Relaxed structures: P4/mmm CoPt(001) on Pm-3m Mg3NF3(100)

5 cells of CoPt(001) on 2 of Mg3NF3(100), with [2-10] along [011]; the film is strained by −1.0% and −1.0% in the plane and +1.1% along its normal. The learned potential PET-MAD placed the film on the substrate, for up to three pairs of terminations. DFT then relaxed up to 6 Å on each side of the interface, with the rest of the substrate held and the rest of the film rigid, and the same atoms of each slab alone.

The interface (20 Co, 30 F, 30 Mg, 10 N and 20 Pt atoms), relaxed in r2SCAN+rVV10:
110
Lattice="4.1812 4.1812 0 -4.1812 4.1812 0 0 0 48" pbc="T T F"
F -0.005 2.088 6.899
F -2.097 4.179 6.898
F 2.084 4.179 6.898
F -0.005 6.27 6.899
Mg 2.087 2.087 6.968
Mg 2.087 6.268 6.968
Mg -0.003 2.087 8.996
N 2.087 2.088 9.021
Mg -2.096 4.179 8.994
F -0.003 4.179 9.033
Mg 2.085 4.179 8.994
F 4.178 4.179 9.033
Mg -0.004 6.269 8.996
N 2.087 6.269 9.021
F -0.002 2.089 11.113
Mg 2.089 2.089 11.112
F -2.094 4.18 11.114
F 2.087 4.18 11.114
F -0.002 6.271 11.113
Mg 2.089 6.271 11.112
F 0 0 13.209
N -2.091 2.091 13.209
Mg 0 2.091 13.209
N 2.091 2.091 13.209
Mg -2.091 4.181 13.209
F 0 4.181 13.209
Mg 2.091 4.181 13.209
Mg 0 6.272 13.209
Mg -2.091 2.091 15.299
F 0 2.091 15.299
Mg 2.091 2.091 15.299
F -2.091 4.181 15.299
F 2.091 4.181 15.299
F 0 6.272 15.299
F 0 0 17.39
N -2.091 2.091 17.39
Mg 0 2.091 17.39
N 2.091 2.091 17.39
Mg -2.091 4.181 17.39
F 0 4.181 17.39
Mg 2.091 4.181 17.39
Mg 0 6.272 17.39
Mg -2.091 2.091 19.48
F 0 2.091 19.48
Mg 2.091 2.091 19.48
F -2.091 4.181 19.48
F 2.091 4.181 19.48
F 0 6.272 19.48
F -4.18 4.182 21.544
N -2.089 2.091 21.567
Mg 0.001 2.088 21.57
Mg -2.092 4.181 21.57
F 0.001 4.182 21.576
Mg 2.095 4.182 21.57
N -2.089 6.272 21.567
Mg 0.001 6.275 21.57
F 0.003 2.05 23.65
F 2.134 4.183 23.649
Mg -2.088 2.092 23.654
F -2.129 4.181 23.651
Mg -2.089 6.272 23.654
F 0.001 6.314 23.65
F 0.003 4.183 25.335
Mg -0.031 2.107 25.743
Mg 2.078 4.147 25.74
F -4.176 4.181 25.678
Mg -2.071 4.217 25.744
Mg 0.038 6.256 25.742
N -2.086 2.091 25.791
N 2.093 2.092 25.791
Co 0.972 2.544 28.067
Co -1.614 3.237 28.075
Co -4.162 4.175 28.126
Co 1.653 5.128 28.074
Co -0.919 5.811 28.082
Pt 0.022 4.176 29.861
Pt -0.802 1.67 29.955
Pt 2.528 3.355 29.958
Pt -2.487 5 29.957
Pt 0.843 6.685 29.96
Co 0.857 2.517 31.802
Co -1.637 3.342 31.802
Co -4.161 4.179 31.806
Co 1.682 5.014 31.803
Co -0.816 5.837 31.803
Pt -0.815 1.669 33.682
Pt 2.53 3.341 33.682
Pt 0.021 4.178 33.682
Pt -2.488 5.014 33.682
Pt 0.857 6.686 33.682
Co 0.857 2.505 35.559
Co -1.651 3.341 35.559
Co -4.16 4.178 35.559
Co 1.694 5.014 35.559
Co -0.815 5.85 35.559
Pt -0.815 1.669 37.435
Pt 2.53 3.341 37.435
Pt 0.021 4.178 37.435
Pt -2.488 5.014 37.435
Pt 0.857 6.686 37.435
Co 0.857 2.505 39.312
Co -1.651 3.341 39.312
Co -4.16 4.178 39.312
Co 1.694 5.014 39.312
Co -0.815 5.85 39.312
Pt -0.815 1.669 41.189
Pt 2.53 3.341 41.189
Pt 0.021 4.178 41.189
Pt -2.488 5.014 41.189
Pt 0.857 6.686 41.189

The strained slab of P4/mmm CoPt(001) alone (20 Co and 20 Pt atoms), relaxed in r2SCAN+rVV10:
40
Lattice="4.1812 4.1812 0 -4.1812 4.1812 0 0 0 26.88" pbc="T T F"
Co 0.858 2.506 6.908
Co -1.651 3.342 6.908
Co -4.159 4.178 6.908
Co 1.694 5.014 6.908
Co -0.814 5.851 6.908
Pt -0.814 1.669 8.75
Pt 2.531 3.342 8.75
Pt 0.022 4.178 8.75
Pt -2.487 5.014 8.75
Pt 0.858 6.687 8.75
Co 0.858 2.506 10.62
Co -1.651 3.342 10.62
Co -4.159 4.178 10.62
Co 1.694 5.014 10.62
Co -0.814 5.851 10.62
Pt -0.814 1.669 12.502
Pt 2.531 3.342 12.502
Pt 0.022 4.178 12.502
Pt -2.487 5.014 12.502
Pt 0.858 6.687 12.502
Co 0.858 2.506 14.378
Co -1.651 3.342 14.378
Co -4.159 4.178 14.378
Co 1.694 5.014 14.378
Co -0.814 5.851 14.378
Pt -0.814 1.669 16.255
Pt 2.531 3.342 16.255
Pt 0.022 4.178 16.255
Pt -2.487 5.014 16.255
Pt 0.858 6.687 16.255
Co 0.858 2.506 18.131
Co -1.651 3.342 18.131
Co -4.159 4.178 18.131
Co 1.694 5.014 18.131
Co -0.814 5.851 18.131
Pt -0.814 1.669 20.008
Pt 2.531 3.342 20.008
Pt 0.022 4.178 20.008
Pt -2.487 5.014 20.008
Pt 0.858 6.687 20.008

The interface (20 Co, 30 F, 30 Mg, 10 N and 20 Pt atoms), relaxed in r2SCAN+rVV10:
110
Lattice="4.1812 4.1812 0 -4.1812 4.1812 0 0 0 48" pbc="T T F"
F -0.005 2.088 6.727
F -2.097 4.179 6.726
F 2.084 4.179 6.726
F -0.005 6.27 6.727
Mg 2.087 2.087 6.796
Mg 2.087 6.268 6.796
Mg -0.003 2.087 8.824
N 2.087 2.088 8.849
Mg -2.096 4.179 8.822
Mg 2.085 4.179 8.822
Mg -0.004 6.269 8.824
N 2.087 6.269 8.849
F -0.003 4.179 8.861
F 4.178 4.179 8.861
F -0.002 2.089 10.941
Mg 2.089 2.089 10.94
F -2.094 4.18 10.941
F 2.087 4.18 10.941
F -0.002 6.271 10.941
Mg 2.089 6.271 10.94
F 0 0 13.037
N -2.091 2.091 13.037
Mg 0 2.091 13.037
N 2.091 2.091 13.037
Mg -2.091 4.181 13.037
F 0 4.181 13.037
Mg 2.091 4.181 13.037
Mg 0 6.272 13.037
Mg -2.091 2.091 15.127
F 0 2.091 15.127
Mg 2.091 2.091 15.127
F -2.091 4.181 15.127
F 2.091 4.181 15.127
F 0 6.272 15.127
F 0 0 17.218
N -2.091 2.091 17.218
Mg 0 2.091 17.218
N 2.091 2.091 17.218
Mg -2.091 4.181 17.218
F 0 4.181 17.218
Mg 2.091 4.181 17.218
Mg 0 6.272 17.218
Mg -2.091 2.091 19.308
F 0 2.091 19.308
Mg 2.091 2.091 19.308
F -2.091 4.181 19.308
F 2.091 4.181 19.308
F 0 6.272 19.308
N -2.087 2.091 21.404
Mg 0 2.09 21.406
F -4.178 4.18 21.403
Mg -2.088 4.177 21.405
F 0.004 4.18 21.405
Mg 2.095 4.183 21.406
N -2.087 6.269 21.409
Mg 0.006 6.27 21.412
Mg -2.075 2.097 23.498
F -0.013 2.093 23.509
F -2.089 4.159 23.521
F 2.107 4.2 23.499
Mg -2.095 6.258 23.484
F 0.029 6.263 23.517
F 0.007 4.185 25.394
F 0.02 8.341 25.399
N 2.095 2.097 25.567
Mg 2.144 4.16 25.584
Mg -0.006 6.232 25.643
N -2.068 2.074 25.664
Mg 0.036 2.126 25.67
Mg -2.113 4.194 25.676
Pt 2.334 5.927 27.876
Pt 0.677 0.854 28.248
Pt 1.51 3.355 28.181
Pt -0.982 4.241 28.262
Pt -0.162 6.735 28.338
Co -0.209 2.517 29.993
Co -2.597 3.319 29.997
Co 3.118 4.332 29.965
Co 0.795 5.036 29.971
Co -1.868 5.88 30.025
Pt 0.684 0.858 31.891
Pt 1.519 3.373 31.895
Pt -0.978 4.222 31.891
Pt 2.357 5.889 31.924
Pt -0.154 6.726 31.863
Co -0.151 2.542 33.755
Co -2.659 3.378 33.755
Co 3.194 4.214 33.755
Co 0.686 5.051 33.755
Co -1.823 5.887 33.755
Pt 0.686 0.87 35.632
Pt 1.522 3.378 35.632
Pt -0.987 4.214 35.632
Pt 2.358 5.887 35.632
Pt -0.151 6.723 35.632
Co -0.151 2.542 37.508
Co -2.659 3.378 37.508
Co 3.194 4.214 37.508
Co 0.686 5.051 37.508
Co -1.823 5.887 37.508
Pt 0.686 0.87 39.385
Pt 1.522 3.378 39.385
Pt -0.987 4.214 39.385
Pt 2.358 5.887 39.385
Pt -0.151 6.723 39.385
Co -0.151 2.542 41.261
Co -2.659 3.378 41.261
Co 3.194 4.214 41.261
Co 0.686 5.051 41.261
Co -1.823 5.887 41.261

The strained slab of P4/mmm CoPt(001) alone (20 Co and 20 Pt atoms), relaxed in r2SCAN+rVV10:
40
Lattice="4.1812 4.1812 0 -4.1812 4.1812 0 0 0 26.88" pbc="T T F"
Pt 0.696 0.866 6.936
Pt 1.532 3.374 6.936
Pt -0.977 4.211 6.936
Pt 2.368 5.883 6.936
Pt -0.141 6.72 6.936
Co -0.141 2.538 8.719
Co -2.65 3.374 8.719
Co 3.204 4.211 8.719
Co 0.695 5.047 8.719
Co -1.813 5.883 8.719
Pt 0.695 0.866 10.645
Pt 1.532 3.374 10.645
Pt -0.977 4.211 10.645
Pt 2.368 5.883 10.645
Pt -0.141 6.719 10.645
Co -0.141 2.538 12.502
Co -2.65 3.374 12.502
Co 3.204 4.21 12.502
Co 0.695 5.047 12.502
Co -1.814 5.883 12.502
Pt 0.695 0.866 14.378
Pt 1.531 3.374 14.378
Pt -0.977 4.21 14.378
Pt 2.368 5.883 14.378
Pt -0.141 6.719 14.378
Co -0.141 2.538 16.255
Co -2.65 3.374 16.255
Co 3.204 4.21 16.255
Co 0.695 5.047 16.255
Co -1.814 5.883 16.255
Pt 0.695 0.866 18.131
Pt 1.531 3.374 18.131
Pt -0.977 4.21 18.131
Pt 2.368 5.883 18.131
Pt -0.141 6.719 18.131
Co -0.141 2.538 20.008
Co -2.65 3.374 20.008
Co 3.204 4.21 20.008
Co 0.695 5.047 20.008
Co -1.814 5.883 20.008

The interface (20 Co, 30 F, 30 Mg, 10 N and 20 Pt atoms), relaxed in r2SCAN+rVV10:
110
Lattice="4.1812 4.1812 0 -4.1812 4.1812 0 0 0 48" pbc="T T F"
F -0.005 4.178 6.696
F 4.177 4.178 6.696
Mg -0.005 2.087 6.906
N 2.085 2.088 6.944
Mg -2.096 4.178 6.906
Mg 2.086 4.178 6.906
Mg -0.005 6.269 6.906
N 2.085 6.269 6.944
F -0.003 2.087 9.043
Mg 2.087 2.088 9.036
F -2.095 4.179 9.043
F 2.086 4.179 9.043
F -0.003 6.269 9.043
Mg 2.087 6.269 9.036
F 0 0 11.149
Mg -0.001 2.089 11.138
N 2.09 2.089 11.145
Mg -2.091 4.18 11.137
F 0 4.181 11.149
Mg 2.09 4.18 11.137
Mg -0.001 6.27 11.138
N 2.09 6.271 11.145
Mg -2.091 2.091 13.24
F 0 2.091 13.24
Mg 2.091 2.091 13.24
F -2.091 4.181 13.24
F 2.091 4.181 13.24
F 0 6.272 13.24
F 0 0 15.331
N -2.091 2.091 15.331
Mg 0 2.091 15.331
N 2.091 2.091 15.331
Mg -2.091 4.181 15.331
F 0 4.181 15.331
Mg 2.091 4.181 15.331
Mg 0 6.272 15.331
Mg -2.091 2.091 17.421
F 0 2.091 17.421
Mg 2.091 2.091 17.421
F -2.091 4.181 17.421
F 2.091 4.181 17.421
F 0 6.272 17.421
F 0 0 19.512
N -2.091 2.091 19.512
Mg 0 2.091 19.512
N 2.091 2.091 19.512
Mg -2.091 4.181 19.512
F 0 4.181 19.512
Mg 2.091 4.181 19.512
Mg 0 6.272 19.512
Mg -2.091 2.092 21.605
F 0.001 2.091 21.608
Mg 2.093 2.092 21.605
F -2.091 4.183 21.607
F 2.093 4.182 21.608
F 0.001 6.274 21.607
F 0.002 0.003 23.701
N -2.09 2.095 23.696
Mg 0.005 2.096 23.706
Mg -2.086 4.181 23.706
F 0.002 4.184 23.679
Mg 2.091 4.186 23.709
N -2.088 6.273 23.696
Mg -0.001 6.272 23.71
Mg -2.083 2.094 25.76
F 0.044 2.116 25.796
Mg 2.09 2.092 25.76
F -2.062 4.141 25.818
F 2.076 4.228 25.798
F -0.044 6.259 25.819
Co -1.647 3.459 28.231
Co -0.754 5.95 28.236
Co 0.034 0.094 28.262
Co 0.848 2.586 28.25
Co 1.72 5.065 28.258
Pt -0.805 1.753 30.092
Pt 2.555 3.421 30.095
Pt 0.038 4.265 30.071
Pt -2.474 5.109 30.088
Pt 0.882 6.782 30.092
Co 0.041 0.088 31.959
Co 0.876 2.602 31.952
Co -1.626 3.431 31.951
Co 1.702 5.104 31.952
Co -0.796 5.93 31.951
Pt -0.796 1.759 33.831
Pt 2.549 3.431 33.831
Pt 0.04 4.268 33.831
Pt -2.469 5.104 33.831
Pt 0.876 6.777 33.831
Co 0.04 0.086 35.708
Co 0.876 2.595 35.708
Co -1.633 3.432 35.708
Co 1.712 5.104 35.708
Co -0.796 5.94 35.708
Pt -0.796 1.759 37.584
Pt 2.549 3.431 37.584
Pt 0.04 4.268 37.584
Pt -2.469 5.104 37.584
Pt 0.876 6.777 37.584
Co 0.04 0.086 39.461
Co 0.876 2.595 39.461
Co -1.633 3.432 39.461
Co 1.712 5.104 39.461
Co -0.796 5.94 39.461
Pt -0.796 1.759 41.338
Pt 2.549 3.431 41.338
Pt 0.04 4.268 41.338
Pt -2.469 5.104 41.338
Pt 0.876 6.777 41.338
